Relaxed structures from a DFT study of interstitial C at the coincidence interface of C54 TiSi2(001) with Ti-terminated TiN(111)

They can include metastable forms and reference structures, such as a clean host or a free molecule. Learned potentials proposed many of the starting structures, and made any amorphous part.

A slab (CN57Si84Ti118, net moment 9.8 μB), relaxed in r2SCAN with the first 59 atoms held:
260
Lattice="11.873 4.1324 0 2.3153 12.3972 0 0 0 33.44" pbc="T T F"
N 5.993 2.881 12.629
N 10.833 10.036 12.637
N 9.554 12.662 12.638
N 11.152 15.067 12.637
N 1.489 0.721 12.671
N 3.136 3.07 12.661
N 10.489 5.062 12.72
N 7.623 5.269 12.656
N 4.684 5.479 12.679
N 1.853 5.725 12.714
N 12.097 7.457 12.729
N 9.222 7.666 12.7
N 6.315 7.886 12.724
N 3.45 8.088 12.681
N 7.937 10.29 12.687
N 5.061 10.464 12.736
N 2.166 10.709 12.698
N 12.441 12.46 12.67
N 6.671 12.865 12.661
Ti 6.109 4.567 13.722
Ti 10.93 11.698 13.731
Ti 4.564 2.109 13.843
Ti 7.717 6.919 13.849
Ti 9.324 9.356 13.83
Ti 5.141 12.143 13.834
Ti 1.655 2.391 13.873
Ti 8.968 4.285 13.901
Ti 3.227 4.673 13.916
Ti 4.81 7.104 13.888
Ti 1.941 7.447 13.91
Ti 12.232 9.164 13.885
Ti 3.497 9.743 13.884
Ti 8.077 11.992 13.892
Ti 2.341 12.381 13.874
Ti 12.467 14.15 13.855
Ti 9.672 14.332 13.866
Ti 10.572 6.721 13.986
Ti 6.492 9.552 13.988
Si 6.182 6.657 16.047
Si 10.833 9.557 16.049
Si 13.532 13.508 16.039
Si 8.488 13.602 16.032
Si 1.203 1.204 16.094
Si 3.486 2.709 16.054
Si 8.522 5.519 16.061
Si 8.543 10.79 16.062
Si 3.856 11.013 16.078
Si 10.798 15.091 16.07
Ti 6.071 3.892 16.218
Si 3.765 5.577 16.19
Si 1.316 6.602 16.196
Ti 10.915 12.4 16.217
Ti 1.279 3.96 16.28
Ti 10.782 3.991 16.3
Ti 3.899 8.213 16.301
Ti 8.494 8.15 16.286
Ti 6.212 12.269 16.264
Si 6.184 9.599 16.443
Si 10.831 6.714 16.457
Ti 4.488 2.155 6.504
Ti 1.608 2.373 6.51
Ti 8.991 4.333 6.507
Ti 6.106 4.551 6.503
Ti 3.222 4.767 6.507
Ti 10.603 6.722 6.513
Ti 7.722 6.941 6.51
Ti 4.84 7.161 6.512
Ti 1.958 7.377 6.51
Ti 12.215 9.114 6.511
Ti 9.335 9.328 6.511
Ti 6.455 9.548 6.514
Ti 3.575 9.77 6.515
Ti 10.95 11.723 6.502
Ti 8.069 11.939 6.505
Ti 5.189 12.158 6.512
Ti 2.312 12.38 6.511
Ti 12.569 14.12 6.505
Ti 9.687 14.336 6.499
N 2.988 1.429 7.669
N 7.487 3.607 7.662
N 4.602 3.824 7.663
N 1.723 4.041 7.671
N 11.983 5.781 7.675
N 9.105 5.998 7.674
N 6.219 6.217 7.67
N 3.337 6.436 7.67
N 10.717 8.386 7.674
N 7.835 8.604 7.674
N 4.955 8.823 7.676
N 2.077 9.044 7.673
N 12.332 10.782 7.669
N 9.449 10.995 7.667
N 6.569 11.213 7.671
N 3.691 11.435 7.677
N 11.066 13.393 7.661
N 8.183 13.608 7.662
N 12.685 15.787 7.67
Ti 1.488 0.704 8.904
Ti 5.984 2.88 8.884
Ti 3.102 3.097 8.897
Ti 10.485 5.057 8.91
Ti 7.602 5.276 8.893
Ti 4.717 5.49 8.892
Ti 1.841 5.707 8.904
Ti 12.099 7.447 8.909
Ti 9.216 7.665 8.908
Ti 6.334 7.882 8.91
Ti 3.455 8.1 8.91
Ti 10.832 10.054 8.895
Ti 7.947 10.27 8.903
Ti 5.069 10.488 8.909
Ti 2.19 10.711 8.903
Ti 12.447 12.45 8.89
Ti 9.565 12.664 8.885
Ti 6.682 12.879 8.895
Ti 11.183 15.062 8.893
N 4.486 2.15 10.164
N 1.604 2.374 10.187
N 8.989 4.336 10.173
N 6.1 4.553 10.16
N 3.214 4.766 10.177
N 10.604 6.72 10.19
N 7.723 6.94 10.186
N 4.831 7.161 10.185
N 1.955 7.378 10.178
N 12.216 9.111 10.184
N 9.33 9.321 10.183
N 6.448 9.542 10.194
N 3.571 9.765 10.191
N 10.947 11.72 10.165
N 8.058 11.936 10.171
N 5.184 12.152 10.183
N 12.565 14.125 10.172
N 9.678 14.332 10.156
N 14.18 16.515 10.19
Ti 7.493 3.609 11.426
Ti 4.593 3.826 11.432
Ti 6.208 6.224 11.443
Ti 12.336 10.777 11.444
Ti 9.438 10.984 11.431
Ti 11.062 13.397 11.429
Ti 8.186 13.605 11.437
Ti 2.983 1.427 11.451
Ti 1.724 4.044 11.482
Ti 11.985 5.787 11.489
Ti 9.107 5.996 11.475
Ti 3.337 6.426 11.472
Ti 10.722 8.378 11.473
Ti 7.82 8.6 11.484
Ti 4.952 8.829 11.498
Ti 2.057 9.044 11.457
Ti 6.563 11.204 11.478
Ti 3.681 11.436 11.461
Ti 12.684 15.79 11.473
Ti 4.931 1.939 18.239
Ti 12.071 14.344 18.234
Si 7.368 3.345 18.295
Si 2.59 3.351 18.337
Si 4.872 4.684 18.31
Ti 7.312 6.075 18.324
Si 2.539 8.792 18.334
Ti 9.691 10.207 18.314
Si 2.578 11.589 18.319
Si 12.116 11.601 18.305
Si 4.858 12.962 18.306
Si 9.621 12.95 18.29
Si 9.641 4.726 18.384
Ti 2.556 6.072 18.385
Ti 12.092 6.054 18.422
Si 4.992 7.454 18.407
Si 9.685 7.47 18.43
Si 7.311 8.811 18.427
Si 12.008 8.813 18.389
Ti 4.901 10.228 18.41
Si 7.355 11.559 18.366
Si 5 3.318 20.442
Si 12.004 12.964 20.427
Ti 9.65 14.345 20.447
Si 12.063 15.721 20.448
Si 0.172 0.519 20.506
Ti 2.576 1.945 20.48
Si 2.534 4.678 20.492
Si 7.267 4.664 20.479
Ti 4.941 6.045 20.5
Ti 9.681 6.069 20.53
Si 7.34 7.445 20.526
Si 2.593 7.469 20.485
Si 12.087 7.474 20.506
Si 4.911 8.804 20.509
Si 9.65 8.837 20.512
Ti 2.551 10.204 20.467
Ti 7.308 10.216 20.528
Ti 12.062 10.227 20.48
Si 4.96 11.634 20.504
Si 9.714 11.624 20.456
Si 7.244 12.961 20.454
Si 1.362 2.631 22.615
Si 6.116 2.63 22.622
Ti 3.769 4.001 22.597
Ti 8.533 4.012 22.6
Si 1.404 5.391 22.61
Si 6.181 5.385 22.649
Si 10.934 5.393 22.605
Si 3.713 6.749 22.59
Ti 6.109 8.136 22.643
Ti 10.869 8.137 22.625
Si 3.763 9.542 22.596
Si 6.066 10.906 22.628
Si 10.819 10.881 22.573
Ti 3.721 12.279 22.63
Ti 8.482 12.278 22.601
Ti 13.226 12.276 22.588
Si 6.147 13.673 22.605
Si 10.882 13.666 22.558
Si 13.189 15.008 22.586
Si 8.451 6.74 22.664
Si 8.516 9.505 22.651
Si 1.433 1.276 24.75
Si 3.752 2.637 24.747
Ti 10.911 4.003 24.726
Si 3.74 5.407 24.719
Si 10.871 6.736 24.743
Si 1.306 6.761 24.729
Ti 3.73 8.136 24.714
Si 10.849 9.553 24.725
Si 8.44 10.877 24.747
Ti 10.865 12.273 24.697
Si 13.296 13.657 24.729
Si 10.87 14.982 24.708
Ti 1.373 4.014 24.784
Ti 6.155 4.005 24.849
Si 8.568 5.356 24.793
Si 6.038 6.762 24.801
Si 6.11 9.571 24.758
Si 3.704 10.877 24.755
Ti 6.117 12.3 24.791
Si 8.57 13.652 24.764
Ti 8.462 8.122 24.851
Ti 5.068 2.063 26.836
Si 11.896 8.906 26.834
Si 7.691 3.16 26.927
Si 2.673 3.256 26.889
Si 9.756 4.656 26.937
Si 4.623 4.838 26.943
Ti 7.249 5.96 26.852
Ti 2.452 6.053 26.851
Ti 12.111 6.109 26.879
Si 9.832 7.317 26.875
Si 2.576 8.726 26.893
Si 7.053 8.868 26.889
Ti 9.631 10.172 26.88
Ti 4.89 10.26 26.911
Si 2.569 11.63 26.859
Si 12.012 11.632 26.888
Si 7.481 11.651 26.888
Si 9.777 12.898 26.934
Si 4.814 13.032 26.881
Ti 12.148 14.309 26.875
Si 4.828 7.495 26.951
C 6.172 4.02 27.264

A slab (CN57Si84Ti118, net moment 9.9 μB), relaxed in r2SCAN with the first 59 atoms held:
260
Lattice="11.873 4.1324 0 2.3153 12.3972 0 0 0 33.44" pbc="T T F"
N 5.993 2.881 12.629
N 10.833 10.036 12.637
N 9.554 12.662 12.638
N 11.152 15.067 12.637
N 1.489 0.721 12.671
N 3.136 3.07 12.661
N 10.489 5.062 12.72
N 7.623 5.269 12.656
N 4.684 5.479 12.679
N 1.853 5.725 12.714
N 12.097 7.457 12.729
N 9.222 7.666 12.7
N 6.315 7.886 12.724
N 3.45 8.088 12.681
N 7.937 10.29 12.687
N 5.061 10.464 12.736
N 2.166 10.709 12.698
N 12.441 12.46 12.67
N 6.671 12.865 12.661
Ti 6.109 4.567 13.722
Ti 10.93 11.698 13.731
Ti 4.564 2.109 13.843
Ti 7.717 6.919 13.849
Ti 9.324 9.356 13.83
Ti 5.141 12.143 13.834
Ti 1.655 2.391 13.873
Ti 8.968 4.285 13.901
Ti 3.227 4.673 13.916
Ti 4.81 7.104 13.888
Ti 1.941 7.447 13.91
Ti 12.232 9.164 13.885
Ti 3.497 9.743 13.884
Ti 8.077 11.992 13.892
Ti 2.341 12.381 13.874
Ti 12.467 14.15 13.855
Ti 9.672 14.332 13.866
Ti 10.572 6.721 13.986
Ti 6.492 9.552 13.988
Si 6.182 6.657 16.047
Si 10.833 9.557 16.049
Si 13.532 13.508 16.039
Si 8.488 13.602 16.032
Si 1.203 1.204 16.094
Si 3.486 2.709 16.054
Si 8.522 5.519 16.061
Si 8.543 10.79 16.062
Si 3.856 11.013 16.078
Si 10.798 15.091 16.07
Ti 6.071 3.892 16.218
Si 3.765 5.577 16.19
Si 1.316 6.602 16.196
Ti 10.915 12.4 16.217
Ti 1.279 3.96 16.28
Ti 10.782 3.991 16.3
Ti 3.899 8.213 16.301
Ti 8.494 8.15 16.286
Ti 6.212 12.269 16.264
Si 6.184 9.599 16.443
Si 10.831 6.714 16.457
Ti 4.488 2.155 6.504
Ti 1.608 2.373 6.511
Ti 8.99 4.333 6.507
Ti 6.106 4.551 6.503
Ti 3.222 4.767 6.507
Ti 10.603 6.722 6.513
Ti 7.722 6.941 6.51
Ti 4.84 7.161 6.512
Ti 1.958 7.377 6.51
Ti 12.215 9.114 6.511
Ti 9.335 9.328 6.511
Ti 6.455 9.548 6.514
Ti 3.575 9.77 6.515
Ti 10.95 11.723 6.502
Ti 8.069 11.939 6.505
Ti 5.189 12.158 6.512
Ti 2.312 12.38 6.511
Ti 12.569 14.12 6.505
Ti 9.687 14.336 6.499
N 2.988 1.429 7.669
N 7.487 3.607 7.662
N 4.602 3.824 7.663
N 1.723 4.041 7.671
N 11.983 5.781 7.675
N 9.105 5.998 7.674
N 6.219 6.217 7.67
N 3.337 6.436 7.67
N 10.717 8.386 7.674
N 7.835 8.604 7.674
N 4.955 8.823 7.676
N 2.077 9.044 7.672
N 12.332 10.782 7.669
N 9.449 10.995 7.667
N 6.569 11.213 7.671
N 3.691 11.435 7.677
N 11.066 13.393 7.661
N 8.183 13.608 7.662
N 12.685 15.787 7.67
Ti 1.488 0.704 8.904
Ti 5.984 2.88 8.884
Ti 3.102 3.097 8.897
Ti 10.485 5.057 8.91
Ti 7.602 5.276 8.893
Ti 4.717 5.49 8.892
Ti 1.841 5.707 8.904
Ti 12.099 7.447 8.909
Ti 9.216 7.665 8.908
Ti 6.334 7.882 8.91
Ti 3.455 8.1 8.91
Ti 10.832 10.054 8.895
Ti 7.947 10.27 8.903
Ti 5.069 10.488 8.909
Ti 2.19 10.711 8.903
Ti 12.447 12.45 8.89
Ti 9.565 12.665 8.885
Ti 6.682 12.879 8.895
Ti 11.183 15.062 8.893
N 4.486 2.15 10.164
N 1.604 2.374 10.188
N 8.989 4.336 10.173
N 6.1 4.553 10.16
N 3.214 4.766 10.177
N 10.604 6.72 10.19
N 7.723 6.94 10.186
N 4.831 7.161 10.185
N 1.955 7.378 10.178
N 12.216 9.111 10.184
N 9.33 9.321 10.183
N 6.448 9.542 10.194
N 3.571 9.766 10.191
N 10.947 11.72 10.165
N 8.058 11.936 10.171
N 5.184 12.153 10.183
N 12.565 14.125 10.172
N 9.678 14.332 10.156
N 14.18 16.515 10.19
Ti 7.493 3.609 11.425
Ti 4.593 3.826 11.432
Ti 6.208 6.224 11.443
Ti 12.336 10.777 11.444
Ti 9.438 10.984 11.431
Ti 11.062 13.397 11.428
Ti 8.186 13.605 11.437
Ti 2.983 1.427 11.451
Ti 1.724 4.044 11.482
Ti 11.985 5.787 11.489
Ti 9.107 5.997 11.475
Ti 3.337 6.426 11.472
Ti 10.722 8.378 11.473
Ti 7.82 8.6 11.484
Ti 4.952 8.828 11.498
Ti 2.057 9.044 11.457
Ti 6.563 11.204 11.478
Ti 3.681 11.435 11.461
Ti 12.684 15.79 11.474
Ti 4.932 1.941 18.232
Ti 12.068 14.342 18.239
Si 7.368 3.344 18.287
Si 2.593 3.356 18.338
Si 4.876 4.69 18.309
Ti 7.313 6.075 18.316
Si 2.536 8.793 18.343
Ti 9.691 10.207 18.31
Si 2.577 11.588 18.33
Si 12.117 11.599 18.31
Si 9.621 12.944 18.284
Si 4.857 12.963 18.305
Si 9.642 4.724 18.384
Ti 2.559 6.074 18.394
Ti 12.093 6.054 18.427
Si 4.996 7.457 18.404
Si 9.685 7.469 18.43
Si 7.314 8.811 18.419
Si 12.01 8.814 18.394
Ti 4.899 10.228 18.409
Si 7.353 11.556 18.357
Si 4.99 3.322 20.429
Si 9.726 11.622 20.448
Si 7.244 12.957 20.431
Si 12.01 12.961 20.44
Ti 9.656 14.341 20.428
Si 0.166 0.521 20.523
Ti 2.569 1.948 20.479
Si 2.526 4.68 20.508
Si 7.279 4.664 20.458
Ti 4.929 6.054 20.498
Ti 9.693 6.068 20.53
Si 7.334 7.443 20.505
Si 2.592 7.468 20.512
Si 12.1 7.476 20.517
Si 4.899 8.805 20.509
Si 9.659 8.839 20.506
Ti 2.551 10.202 20.492
Ti 7.309 10.213 20.51
Ti 12.067 10.224 20.493
Si 4.949 11.633 20.501
Si 12.068 15.72 20.452
Si 6.121 2.606 22.566
Ti 3.781 4.007 22.602
Ti 8.523 4.013 22.597
Si 1.415 5.387 22.65
Si 6.176 5.393 22.584
Si 10.95 5.406 22.637
Si 3.696 6.742 22.64
Si 8.473 6.768 22.63
Ti 6.116 8.135 22.624
Ti 10.874 8.14 22.624
Si 3.757 9.506 22.639
Si 8.519 9.524 22.631
Si 6.06 10.879 22.593
Si 10.819 10.88 22.58
Ti 3.73 12.275 22.64
Ti 8.472 12.271 22.578
Ti 13.214 12.276 22.616
Si 6.131 13.661 22.571
Si 10.88 13.677 22.56
Si 13.187 15.038 22.609
Si 1.361 2.631 22.655
Si 3.797 2.587 24.712
Ti 6.15 4.002 24.71
Si 8.547 5.398 24.738
Si 6.111 6.732 24.734
Si 6.094 9.548 24.733
Si 10.856 9.551 24.731
Si 8.42 10.898 24.736
Ti 6.106 12.273 24.71
Ti 10.847 12.276 24.698
Si 8.541 13.66 24.718
Si 13.226 13.697 24.736
Si 10.815 15.011 24.727
Si 1.491 1.256 24.794
Ti 10.918 4.025 24.798
Si 3.808 5.359 24.783
Si 1.281 6.771 24.785
Si 10.867 6.768 24.773
Ti 3.705 8.118 24.835
Ti 8.489 8.144 24.798
Si 3.687 10.864 24.759
Ti 1.397 4.013 24.859
Si 7.371 3.361 26.84
Ti 2.491 5.97 26.842
Si 7.137 8.898 26.839
Ti 5.08 1.917 26.87
Si 2.938 3.172 26.93
Si 5.005 4.658 26.929
Si 9.599 4.766 26.873
Ti 7.348 6.105 26.869
Ti 12.182 6.197 26.86
Si 5.062 7.311 26.868
Si 9.786 7.391 26.91
Si 2.298 8.868 26.873
Ti 4.875 10.165 26.89
Ti 9.568 10.194 26.858
Si 2.724 11.637 26.897
Si 7.26 11.634 26.895
Si 11.944 11.636 26.94
Si 9.698 12.864 26.883
Ti 12.006 14.392 26.887
Si 11.74 8.98 26.955
Si 5.022 12.897 26.951
C 1.416 4.025 27.271

A slab (CN57Si84Ti118, net moment 9.8 μB), relaxed in r2SCAN with the first 59 atoms held:
260
Lattice="11.873 4.1324 0 2.3153 12.3972 0 0 0 33.44" pbc="T T F"
N 5.993 2.881 12.629
N 10.833 10.036 12.637
N 9.554 12.662 12.638
N 11.152 15.067 12.637
N 1.489 0.721 12.671
N 3.136 3.07 12.661
N 10.489 5.062 12.72
N 7.623 5.269 12.656
N 4.684 5.479 12.679
N 1.853 5.725 12.714
N 12.097 7.457 12.729
N 9.222 7.666 12.7
N 6.315 7.886 12.724
N 3.45 8.088 12.681
N 7.937 10.29 12.687
N 5.061 10.464 12.736
N 2.166 10.709 12.698
N 12.441 12.46 12.67
N 6.671 12.865 12.661
Ti 6.109 4.567 13.722
Ti 10.93 11.698 13.731
Ti 4.564 2.109 13.843
Ti 7.717 6.919 13.849
Ti 9.324 9.356 13.83
Ti 5.141 12.143 13.834
Ti 1.655 2.391 13.873
Ti 8.968 4.285 13.901
Ti 3.227 4.673 13.916
Ti 4.81 7.104 13.888
Ti 1.941 7.447 13.91
Ti 12.232 9.164 13.885
Ti 3.497 9.743 13.884
Ti 8.077 11.992 13.892
Ti 2.341 12.381 13.874
Ti 12.467 14.15 13.855
Ti 9.672 14.332 13.866
Ti 10.572 6.721 13.986
Ti 6.492 9.552 13.988
Si 6.182 6.657 16.047
Si 10.833 9.557 16.049
Si 13.532 13.508 16.039
Si 8.488 13.602 16.032
Si 1.203 1.204 16.094
Si 3.486 2.709 16.054
Si 8.522 5.519 16.061
Si 8.543 10.79 16.062
Si 3.856 11.013 16.078
Si 10.798 15.091 16.07
Ti 6.071 3.892 16.218
Si 3.765 5.577 16.19
Si 1.316 6.602 16.196
Ti 10.915 12.4 16.217
Ti 1.279 3.96 16.28
Ti 10.782 3.991 16.3
Ti 3.899 8.213 16.301
Ti 8.494 8.15 16.286
Ti 6.212 12.269 16.264
Si 6.184 9.599 16.443
Si 10.831 6.714 16.457
Ti 4.488 2.155 6.504
Ti 1.608 2.373 6.511
Ti 8.99 4.333 6.507
Ti 6.106 4.551 6.503
Ti 3.222 4.767 6.507
Ti 10.603 6.722 6.513
Ti 7.722 6.941 6.51
Ti 4.84 7.161 6.512
Ti 1.958 7.377 6.51
Ti 12.215 9.114 6.511
Ti 9.335 9.328 6.511
Ti 6.455 9.549 6.514
Ti 3.575 9.77 6.515
Ti 10.95 11.723 6.502
Ti 8.069 11.939 6.505
Ti 5.189 12.158 6.512
Ti 2.312 12.38 6.511
Ti 12.569 14.12 6.505
Ti 9.687 14.336 6.499
N 2.988 1.429 7.669
N 7.487 3.607 7.662
N 4.602 3.824 7.663
N 1.723 4.041 7.671
N 11.983 5.781 7.675
N 9.105 5.998 7.674
N 6.219 6.217 7.67
N 3.337 6.436 7.67
N 10.717 8.387 7.674
N 7.835 8.604 7.674
N 4.955 8.823 7.676
N 2.077 9.044 7.672
N 12.332 10.782 7.669
N 9.449 10.995 7.667
N 6.569 11.213 7.671
N 3.691 11.435 7.677
N 11.066 13.393 7.661
N 8.183 13.608 7.662
N 12.685 15.787 7.67
Ti 1.488 0.704 8.904
Ti 5.984 2.88 8.884
Ti 3.102 3.097 8.897
Ti 10.485 5.057 8.91
Ti 7.602 5.276 8.893
Ti 4.717 5.49 8.892
Ti 1.841 5.707 8.904
Ti 12.099 7.447 8.909
Ti 9.216 7.665 8.908
Ti 6.334 7.882 8.91
Ti 3.455 8.1 8.91
Ti 10.832 10.054 8.895
Ti 7.947 10.27 8.903
Ti 5.069 10.488 8.909
Ti 2.19 10.711 8.903
Ti 12.447 12.45 8.89
Ti 9.564 12.664 8.885
Ti 6.682 12.879 8.895
Ti 11.183 15.062 8.893
N 4.486 2.15 10.164
N 1.604 2.374 10.187
N 8.989 4.336 10.173
N 6.1 4.553 10.16
N 3.214 4.766 10.177
N 10.604 6.72 10.19
N 7.723 6.94 10.186
N 4.831 7.161 10.185
N 1.955 7.378 10.178
N 12.216 9.111 10.184
N 9.331 9.321 10.183
N 6.448 9.542 10.194
N 3.571 9.765 10.191
N 10.947 11.72 10.165
N 8.058 11.936 10.171
N 5.184 12.152 10.183
N 12.565 14.125 10.172
N 9.678 14.332 10.156
N 14.18 16.515 10.19
Ti 7.493 3.609 11.425
Ti 4.593 3.826 11.432
Ti 6.208 6.224 11.443
Ti 12.336 10.777 11.444
Ti 9.438 10.984 11.431
Ti 11.062 13.396 11.428
Ti 8.186 13.605 11.437
Ti 2.983 1.427 11.451
Ti 1.724 4.044 11.482
Ti 11.985 5.787 11.489
Ti 9.107 5.996 11.475
Ti 3.337 6.426 11.472
Ti 10.723 8.378 11.472
Ti 7.82 8.6 11.484
Ti 4.952 8.828 11.498
Ti 2.057 9.044 11.457
Ti 6.563 11.204 11.478
Ti 3.681 11.436 11.461
Ti 12.684 15.79 11.473
Ti 4.931 1.94 18.235
Ti 12.071 14.344 18.238
Si 7.369 3.344 18.293
Si 2.591 3.353 18.341
Si 4.872 4.685 18.309
Ti 7.311 6.074 18.318
Si 2.542 8.796 18.338
Ti 9.693 10.207 18.312
Si 2.581 11.591 18.324
Si 12.117 11.601 18.307
Si 9.623 12.948 18.289
Si 4.855 12.962 18.31
Si 9.638 4.72 18.388
Ti 2.557 6.072 18.389
Ti 12.091 6.054 18.428
Si 4.992 7.458 18.404
Si 9.686 7.467 18.432
Si 7.314 8.811 18.421
Si 12.009 8.811 18.394
Ti 4.903 10.232 18.407
Si 7.357 11.559 18.36
Si 4.994 3.318 20.439
Si 7.243 12.961 20.443
Si 12.01 12.966 20.438
Ti 9.654 14.344 20.442
Si 0.168 0.52 20.525
Ti 2.572 1.947 20.488
Si 2.528 4.682 20.501
Si 7.273 4.664 20.471
Ti 4.939 6.048 20.493
Ti 9.693 6.063 20.536
Si 7.341 7.445 20.508
Si 2.586 7.471 20.493
Si 12.092 7.475 20.521
Si 4.904 8.808 20.501
Si 9.659 8.836 20.508
Ti 2.546 10.209 20.481
Ti 7.309 10.217 20.512
Ti 12.068 10.226 20.487
Si 4.957 11.635 20.502
Si 9.726 11.624 20.451
Si 12.074 15.717 20.457
Si 1.356 2.633 22.638
Si 6.119 2.625 22.605
Ti 3.769 4.003 22.598
Ti 8.528 4.008 22.596
Si 1.395 5.389 22.646
Si 6.173 5.386 22.629
Si 10.94 5.38 22.647
Si 3.708 6.747 22.585
Si 8.462 6.748 22.631
Ti 6.115 8.134 22.621
Ti 10.863 8.138 22.637
Si 3.761 9.535 22.597
Si 8.521 9.528 22.631
Si 6.068 10.885 22.621
Si 10.826 10.884 22.58
Ti 3.736 12.278 22.642
Ti 8.482 12.28 22.585
Ti 13.228 12.28 22.609
Si 6.142 13.666 22.594
Si 10.89 13.676 22.555
Si 13.2 15.025 22.64
Si 3.779 2.629 24.721
Si 3.701 5.41 24.72
Si 8.504 5.381 24.734
Ti 3.723 8.12 24.707
Si 6.173 9.533 24.745
Si 8.427 10.893 24.733
Ti 10.879 12.297 24.689
Si 8.566 13.649 24.734
Si 10.894 14.998 24.712
Si 1.441 1.266 24.761
Ti 1.342 4.01 24.844
Ti 6.142 4.004 24.815
Ti 10.943 4.006 24.848
Si 1.282 6.768 24.767
Si 6.037 6.761 24.762
Si 10.841 6.752 24.763
Ti 8.473 8.117 24.776
Si 10.826 9.577 24.751
Si 3.777 10.841 24.757
Ti 6.127 12.302 24.758
Si 13.319 13.649 24.766
Ti 5.077 2.009 26.824
Ti 7.213 6.004 26.841
Si 7.555 3.148 26.85
Si 2.798 3.264 26.867
Si 9.495 4.751 26.876
Si 4.737 4.867 26.856
Ti 2.469 6.106 26.877
Ti 12.084 6.077 26.852
Si 9.783 7.361 26.892
Si 7.157 8.628 26.92
Si 2.705 8.828 26.936
Si 11.804 8.944 26.893
Ti 9.443 10.145 26.924
Ti 5.15 10.274 26.931
Si 2.801 11.483 26.894
Si 11.884 11.589 26.93
Si 7.435 11.794 26.911
Si 9.739 12.895 26.93
Si 4.836 13.057 26.889
Ti 12.129 14.304 26.876
Si 4.856 7.523 26.953
C 7.307 10.212 27.773
